Relaxed structures: Pnma YCrO3(001) on Pnma LaCrO3(001)

1 cell of YCrO3(001) on 1 of LaCrO3(001), with [100] along [100]; the film is strained by +2.9% and −1.0% in the plane and −0.7% along its normal. The learned potential PET-MAD placed the film on the substrate, for up to three pairs of terminations. DFT then relaxed up to 6 Å on each side of the interface, with the rest of the substrate held and the rest of the film rigid, and the same atoms of each slab alone.

The interface (28 Cr, 14 La, 84 O and 14 Y atoms), relaxed in r2SCAN+rVV10:
140
Lattice="5.47 0 0 0 7.74 0 0 0 50.4" pbc="T T F"
O 1.794 0.043 6.858
O 1.793 3.828 6.858
O 5.209 5.806 7.453
La 2.776 1.939 7.793
La 2.721 5.809 7.782
O 5.343 1.934 7.926
Cr 0.193 3.94 7.867
Cr 0.194 7.673 7.867
O 4.014 4.019 9.037
O 4.016 7.591 9.04
O 1.202 4.15 9.467
O 1.204 7.454 9.465
O 2.621 1.935 10.206
Cr 2.744 0.012 10.594
La 0.065 1.936 10.561
Cr 2.744 3.859 10.595
La 5.336 5.805 10.582
O 2.85 5.805 10.943
O 4.228 0.302 11.848
O 4.228 3.567 11.848
O 1.499 0.288 12.114
O 1.499 3.582 12.114
O 0.043 5.805 12.978
La 2.846 1.935 13.335
Cr 0 0 13.362
Cr 0 3.87 13.362
La 2.624 5.805 13.388
O 5.427 1.935 13.746
O 3.971 4.158 14.609
O 3.971 7.452 14.609
O 1.236 4.158 14.871
O 1.236 7.452 14.871
O 2.692 1.935 15.734
Cr 2.735 0 16.118
La 0.111 1.935 16.144
Cr 2.735 3.87 16.118
La 5.359 5.805 16.092
O 2.778 5.805 16.502
O 4.234 0.288 17.365
O 4.234 3.582 17.365
O 1.499 0.288 17.627
O 1.499 3.582 17.627
O 0.043 5.805 18.491
La 2.846 1.935 18.848
Cr 0 0 18.874
Cr 0 3.87 18.874
La 2.624 5.805 18.901
O 5.427 1.935 19.258
O 3.964 4.144 20.112
O 3.963 7.468 20.111
O 1.233 4.145 20.387
O 1.234 7.468 20.387
O 2.693 1.937 21.266
Cr 2.742 0.004 21.632
La 0.136 1.937 21.642
Cr 2.742 3.87 21.632
La 5.348 5.807 21.606
O 2.782 5.807 21.974
O 4.271 0.296 22.853
O 4.272 3.579 22.853
O 1.516 0.28 23.166
O 1.516 3.596 23.166
O 0.04 5.809 23.995
La 2.9 1.938 24.318
Cr 5.465 0.008 24.409
Cr 5.465 3.869 24.409
La 2.538 5.809 24.384
O 5.434 1.939 24.88
O 3.893 4.231 25.528
O 3.893 7.387 25.528
O 1.128 4.234 26.009
O 1.129 7.385 26.009
O 2.596 1.94 26.646
Y 5.192 5.81 26.935
Cr 2.775 0.011 27.1
Y 0.359 1.94 27.145
Cr 2.774 3.869 27.1
O 2.963 5.81 27.584
O 4.407 0.438 28.099
O 4.407 3.442 28.099
O 1.658 0.417 28.667
O 1.658 3.464 28.667
O 0.209 5.811 29.116
Y 3.111 1.94 29.56
Cr 0.025 0.003 29.68
Cr 0.025 3.878 29.68
Y 2.405 5.81 29.77
O 5.309 1.94 30.214
O 3.85 4.308 30.683
O 3.85 7.312 30.683
O 1.119 4.312 31.262
O 1.119 7.308 31.262
O 2.569 1.94 31.721
Y 5.135 5.81 32.166
Cr 2.76 0.005 32.271
Cr 2.76 3.875 32.271
Y 0.385 1.94 32.376
O 2.95 5.81 32.821
O 4.402 0.438 33.278
O 4.401 3.442 33.279
O 1.666 0.439 33.859
O 1.666 3.441 33.858
O 0.216 5.81 34.316
Y 3.119 1.94 34.76
Cr 0.025 0.006 34.866
Cr 0.025 3.873 34.866
Y 2.4 5.81 34.971
O 5.304 1.94 35.415
O 3.853 4.308 35.872
O 3.853 7.312 35.872
O 1.117 4.308 36.453
O 1.119 7.311 36.453
O 2.569 1.94 36.91
Y 5.135 5.81 37.354
Cr 2.76 0.005 37.459
Cr 2.76 3.875 37.46
Y 0.385 1.94 37.565
O 2.95 5.81 38.01
O 4.402 0.438 38.466
O 4.401 3.442 38.467
O 1.656 0.46 39.038
O 1.655 3.419 39.037
O 0.236 5.81 39.524
Y 3.096 1.94 39.967
Cr 0.04 3.884 40.064
Cr 0.041 7.737 40.065
Y 2.401 5.808 40.221
O 5.277 1.939 40.616
O 3.828 4.232 40.951
O 3.831 7.381 40.953
O 1.147 4.274 41.69
O 1.149 7.343 41.688
O 2.453 1.94 42.407
Cr 2.91 3.905 42.602
Cr 2.909 7.716 42.6
Y 5.161 5.812 42.727
Y 0.145 1.943 42.76
O 2.893 5.809 43.044
O 4.554 0.185 43.522
O 4.554 3.696 43.524

The strained slab of Pnma YCrO3(001) alone (14 Cr, 42 O and 14 Y atoms), relaxed in r2SCAN+rVV10:
70
Lattice="5.47 0 0 0 7.74 0 0 0 30.72" pbc="T T F"
O 0.919 4.047 6.74
O 0.919 7.571 6.74
O 2.561 1.938 7.241
Y 5.337 5.809 7.506
Cr 2.594 0.042 7.628
Y 0.33 1.939 7.553
Cr 2.595 3.836 7.628
O 2.992 5.809 7.876
O 4.371 0.418 8.577
O 4.37 3.459 8.576
O 1.722 0.342 9.263
O 1.722 3.535 9.263
O 0.233 5.808 9.638
Y 3.15 1.938 10.025
Cr 0.02 0.001 10.173
Cr 0.02 3.876 10.173
Y 2.442 5.808 10.236
O 5.327 1.939 10.689
O 3.867 4.318 11.182
O 3.867 7.299 11.182
O 1.12 4.311 11.758
O 1.12 7.306 11.758
O 2.574 1.938 12.213
Y 5.141 5.808 12.657
Cr 2.766 0.003 12.762
Cr 2.765 3.873 12.763
Y 0.39 1.938 12.868
O 2.956 5.808 13.312
O 4.407 0.436 13.769
O 4.407 3.44 13.77
O 1.672 3.439 14.35
O 1.672 0.437 14.35
O 0.221 5.808 14.807
Y 3.125 1.938 15.252
Cr 0.031 0.004 15.357
Cr 0.03 3.872 15.357
Y 2.405 5.808 15.462
O 5.309 1.938 15.907
O 3.859 4.306 16.364
O 3.858 7.311 16.363
O 1.123 4.306 16.945
O 1.124 7.31 16.944
O 2.574 1.938 17.401
Y 5.141 5.808 17.846
Cr 2.766 0.003 17.951
Cr 2.765 3.873 17.951
Y 0.39 1.938 18.056
O 2.956 5.808 18.501
O 4.407 0.436 18.958
O 4.407 3.44 18.959
O 1.661 0.459 19.529
O 1.66 3.417 19.529
O 0.241 5.809 20.015
Y 3.102 1.939 20.459
Cr 0.045 3.883 20.555
Cr 0.046 7.735 20.556
Y 2.406 5.807 20.712
O 5.283 1.938 21.108
O 3.834 4.231 21.443
O 3.836 7.38 21.444
O 1.152 4.273 22.181
O 1.155 7.342 22.18
O 2.458 1.939 22.898
Cr 2.915 3.903 23.093
Cr 2.914 7.715 23.091
Y 5.166 5.811 23.218
Y 0.151 1.942 23.251
O 2.898 5.808 23.536
O 4.56 0.183 24.013
O 4.56 3.694 24.015

The interface (28 Cr, 14 La, 84 O and 14 Y atoms), relaxed in r2SCAN+rVV10:
140
Lattice="5.47 0 0 0 7.74 0 0 0 50.4" pbc="T T F"
O 1.65 0.004 6.801
O 3.454 3.739 6.817
O 0.12 5.613 7.479
Cr 5.076 3.85 7.796
La 2.562 5.69 7.771
La 2.62 1.831 7.85
Cr 0.14 7.607 7.858
O 0.037 2.012 7.982
O 3.946 7.514 8.741
O 1.419 4.057 9.293
O 4.206 4.102 9.437
O 1.152 7.548 9.497
O 2.765 1.885 10.268
La 0.054 2.004 10.582
Cr 2.751 3.859 10.646
La 5.424 5.774 10.614
Cr 2.708 0.004 10.668
O 2.8 5.841 10.975
O 4.273 0.262 11.819
O 4.188 3.568 11.984
O 1.499 0.288 12.153
O 1.499 3.582 12.153
O 0.043 5.805 13.017
Cr 0 0 13.4
La 2.846 1.935 13.374
Cr 0 3.87 13.4
La 2.624 5.805 13.427
O 5.427 1.935 13.784
O 3.971 4.158 14.648
O 3.971 7.452 14.648
O 1.236 4.158 14.91
O 1.236 7.452 14.91
O 2.692 1.935 15.773
La 5.359 5.805 16.131
Cr 2.735 0 16.157
La 0.111 1.935 16.183
Cr 2.735 3.87 16.157
O 2.778 5.805 16.541
O 4.234 0.288 17.404
O 4.234 3.582 17.404
O 1.499 0.288 17.666
O 1.499 3.582 17.666
O 0.043 5.805 18.529
Cr 0 0 18.913
La 2.846 1.935 18.887
Cr 0 3.87 18.913
La 2.624 5.805 18.939
O 5.427 1.935 19.297
O 4.037 4.146 20.247
O 4.038 7.464 20.248
O 1.297 4.168 20.338
O 1.298 7.442 20.336
O 2.737 1.935 21.293
La 5.433 5.806 21.644
Cr 2.686 0.003 21.676
La 5.402 1.936 21.692
Cr 2.686 3.868 21.676
O 2.709 5.805 22.031
O 1.258 0.329 22.981
O 1.26 3.542 22.983
O 4.017 0.283 23.133
O 4.019 3.588 23.132
O 5.421 5.806 24.032
La 2.619 1.935 24.366
La 2.897 5.805 24.435
Cr 0.005 0.008 24.462
Cr 0.005 3.864 24.462
O 0.012 1.936 24.945
O 1.544 4.247 25.605
O 1.546 7.366 25.604
O 4.303 4.237 26.04
O 4.304 7.375 26.04
O 2.853 1.936 26.699
Y 0.251 5.806 26.988
Cr 2.674 0.005 27.158
Y 5.095 1.936 27.205
Cr 2.674 3.868 27.158
O 2.488 5.806 27.649
O 1.044 0.435 28.158
O 1.045 3.436 28.158
O 3.799 0.414 28.719
O 3.799 3.458 28.719
O 5.244 5.806 29.173
Y 2.343 1.936 29.617
Cr 5.428 3.873 29.738
Cr 5.428 7.738 29.738
Y 3.048 5.806 29.83
O 0.144 1.936 30.273
O 1.603 4.304 30.741
O 1.603 7.308 30.74
O 4.333 4.308 31.32
O 4.333 7.305 31.319
O 2.884 1.936 31.779
Y 0.317 5.806 32.224
Cr 2.692 0.001 32.329
Cr 2.693 3.871 32.329
Y 5.068 1.936 32.434
O 2.502 5.806 32.879
O 1.051 0.434 33.336
O 1.051 3.438 33.337
O 3.786 0.435 33.917
O 3.786 3.437 33.916
O 5.237 5.806 34.374
Y 2.333 1.936 34.818
Cr 5.427 0.002 34.924
Cr 5.428 3.87 34.924
Y 3.052 5.806 35.029
O 0.149 1.936 35.473
O 1.599 4.304 35.93
O 1.6 7.308 35.93
O 4.335 4.304 36.511
O 4.334 7.308 36.511
O 2.884 1.936 36.968
Y 0.317 5.806 37.412
Cr 2.692 0.001 37.517
Cr 2.693 3.871 37.518
Y 5.068 1.936 37.623
O 2.502 5.806 38.068
O 1.051 0.434 38.524
O 1.051 3.438 38.525
O 3.797 0.457 39.096
O 3.798 3.415 39.095
O 5.217 5.806 39.582
Y 2.356 1.937 40.025
Cr 5.413 3.881 40.122
Cr 5.412 7.733 40.123
Y 3.051 5.805 40.279
O 0.175 1.936 40.674
O 1.624 4.229 41.009
O 1.622 7.378 41.011
O 4.306 4.271 41.748
O 4.303 7.34 41.746
O 2.999 1.937 42.464
Cr 2.543 3.901 42.66
Cr 2.543 7.713 42.658
Y 5.307 1.94 42.818
Y 0.292 5.809 42.785
O 2.56 5.806 43.102
O 0.898 0.181 43.58
O 0.898 3.692 43.582
